Relaxed structures: Cmmm Ta5B6(010) on Fm-3m HfN(100)

1 cell of Ta5B6(010) on 1 of HfN(100), with [001] along [011]; the film is strained by +1.7% and −2.7% in the plane and +0.5% along its normal. The learned potential PET-MAD placed the film on the substrate, for up to three pairs of terminations. DFT then relaxed up to 6 Å on each side of the interface, with the rest of the substrate held and the rest of the film rigid, and the same atoms of each slab alone.

The interface (12 B, 6 Hf, 6 N and 10 Ta atoms), relaxed in r2SCAN+rVV10:
34
Lattice="3.192 0 0 0 3.192 0 0 0 48" pbc="T T F"
N 0.007 0 6.696
Hf 1.601 1.596 6.897
N 1.6 1.595 9.035
Hf 0.002 3.191 9.057
N 0 0 11.308
Hf 1.596 1.596 11.308
N 1.596 1.596 13.53
Hf 0 0 13.575
Hf 1.596 1.596 15.765
N 0.001 0 15.857
N 1.596 1.597 18.069
Hf 3.192 0.001 18.155
B 0 0.001 20.389
Ta 1.596 1.597 20.415
Ta 0 0.001 22.579
B 1.596 1.597 23.268
B 1.596 0.001 24.27
Ta 0 1.597 25.179
B 1.596 0.001 26.069
B 1.595 1.598 27.048
Ta 3.191 0.001 27.776
Ta 1.595 1.598 29.584
B 3.191 0.001 30.319
B 0 1.597 31.386
Ta 1.596 0.001 32.121
Ta 3.191 1.597 33.929
B 1.595 0.001 34.657
B 1.596 1.597 35.636
Ta 0.001 0.002 36.531
B 1.596 1.597 37.406
B 1.596 0.003 38.426
Ta 0 1.598 39.091
Ta 1.598 0.002 40.981
B 0.002 1.598 41.371

The strained slab of Cmmm Ta5B6(010) alone (12 B and 10 Ta atoms), relaxed in r2SCAN+rVV10:
22
Lattice="3.192 0 0 0 3.192 0 0 0 34.56" pbc="T T F"
B 0 0.001 6.641
Ta 1.596 1.597 7.075
Ta 0 0.001 9.006
B 1.596 1.597 9.687
B 1.596 0.001 10.694
Ta 0 1.597 11.598
B 1.596 0.001 12.492
B 1.595 1.598 13.471
Ta 3.191 0.001 14.199
Ta 1.595 1.598 16.008
B 3.191 0.001 16.742
B 3.192 1.597 17.809
Ta 1.595 0.001 18.544
Ta 3.19 1.598 20.352
B 1.595 0.001 21.08
B 1.595 1.598 22.059
Ta 0.001 0.002 22.954
B 1.596 1.597 23.829
B 1.595 0.003 24.849
Ta 0 1.598 25.515
Ta 1.598 0.002 27.404
B 0.002 1.598 27.795

The interface (12 B, 6 Hf, 6 N and 10 Ta atoms), relaxed in r2SCAN+rVV10:
34
Lattice="3.192 0 0 0 3.192 0 0 0 48" pbc="T T F"
N 0.007 0 6.537
Hf 1.601 1.596 6.739
N 1.6 1.595 8.877
Hf 0.002 3.191 8.898
N 0 0 11.15
Hf 1.596 1.596 11.15
Hf 3.192 0 13.416
N 1.595 1.596 13.371
Hf 1.596 1.595 15.61
N 0 3.191 15.699
N 1.595 1.596 17.908
Hf 3.191 0 18.001
B 3.191 3.191 20.234
Ta 1.595 1.595 20.273
Ta 3.191 3.191 22.423
B 1.595 1.595 23.096
B 1.595 3.191 24.214
Ta 3.191 1.595 24.939
Ta 1.594 3.191 26.744
B 3.191 1.594 27.471
B 3.192 3.191 28.451
Ta 1.597 1.596 29.346
B 0 3.191 30.241
B 3.191 1.595 31.22
Ta 1.595 3.191 31.948
Ta 3.191 1.596 33.756
B 1.595 3.19 34.491
B 1.596 1.595 35.558
Ta 3.192 3.191 36.293
Ta 1.593 1.594 38.1
B 3.19 3.19 38.831
B 3.191 1.593 39.791
Ta 1.594 3.189 40.756
B 3.192 1.595 41.502

The strained slab of Cmmm Ta5B6(010) alone (12 B and 10 Ta atoms), relaxed in r2SCAN+rVV10:
22
Lattice="3.192 0 0 0 3.192 0 0 0 34.56" pbc="T T F"
B 3.19 3.191 6.522
Ta 1.594 1.595 6.962
Ta 3.19 3.191 8.881
B 1.594 1.595 9.534
B 1.594 3.191 10.665
Ta 3.19 1.595 11.382
Ta 1.594 3.191 13.191
B 3.19 1.595 13.918
B 3.191 3.192 14.898
Ta 1.597 1.596 15.792
B 0 3.191 16.688
B 3.19 1.596 17.667
Ta 1.595 3.191 18.395
Ta 3.19 1.596 20.203
B 1.595 3.191 20.938
B 1.595 1.595 22.004
Ta 3.191 3.191 22.74
Ta 1.593 1.595 24.547
B 3.19 3.19 25.278
B 3.19 1.593 26.237
Ta 1.594 3.189 27.203
B 3.191 1.595 27.949

The interface (12 B, 6 Hf, 6 N and 10 Ta atoms), relaxed in r2SCAN+rVV10:
34
Lattice="3.192 0 0 0 3.192 0 0 0 50.4" pbc="T T F"
N 0.007 0 7.612
Hf 1.601 1.596 7.813
N 1.6 1.595 9.951
Hf 0.002 3.191 9.972
N 0 0 12.224
Hf 1.596 1.596 12.224
Hf 3.191 0.001 14.464
N 1.595 1.597 14.493
N 3.191 0.001 16.763
Hf 1.595 1.597 16.872
N 1.595 1.598 18.904
Hf 3.191 0.002 19.491
B 1.594 0.002 21.402
Ta 3.19 1.599 22.286
B 1.594 0.003 23.124
B 1.594 1.599 24.143
Ta 3.19 0.003 24.881
Ta 1.594 1.599 26.679
B 3.19 0.002 27.414
B 3.191 1.598 28.481
Ta 1.595 0.002 29.216
Ta 3.19 1.598 31.024
B 1.594 0.001 31.752
B 1.595 1.598 32.731
Ta 0.001 0.003 33.626
B 1.596 1.598 34.521
B 1.594 0.003 35.5
Ta 3.19 1.598 36.229
Ta 1.595 0.002 38.034
B 3.191 1.597 38.75
B 3.191 0.001 39.847
Ta 1.595 1.596 40.524
Ta 0.001 0.001 42.427
B 1.597 1.597 42.807

The strained slab of Cmmm Ta5B6(010) alone (12 B and 10 Ta atoms), relaxed in r2SCAN+rVV10:
22
Lattice="3.192 0 0 0 3.192 0 0 0 34.56" pbc="T T F"
B 1.594 0.007 6.601
Ta 3.189 1.603 7.342
B 1.594 0.007 8.311
B 1.594 1.603 9.274
Ta 3.19 0.007 10.02
Ta 1.593 1.603 11.821
B 3.19 0.006 12.556
B 3.19 1.603 13.622
Ta 1.594 0.007 14.357
Ta 3.189 1.603 16.166
B 1.593 0.006 16.893
B 1.594 1.603 17.873
Ta 0 0.007 18.767
B 1.595 1.603 19.663
B 1.594 0.007 20.642
Ta 3.19 1.603 21.37
Ta 1.594 0.006 23.176
B 3.19 1.602 23.892
B 3.191 0.005 24.988
Ta 1.595 1.601 25.666
Ta 0 0.005 27.568
B 1.597 1.601 27.948
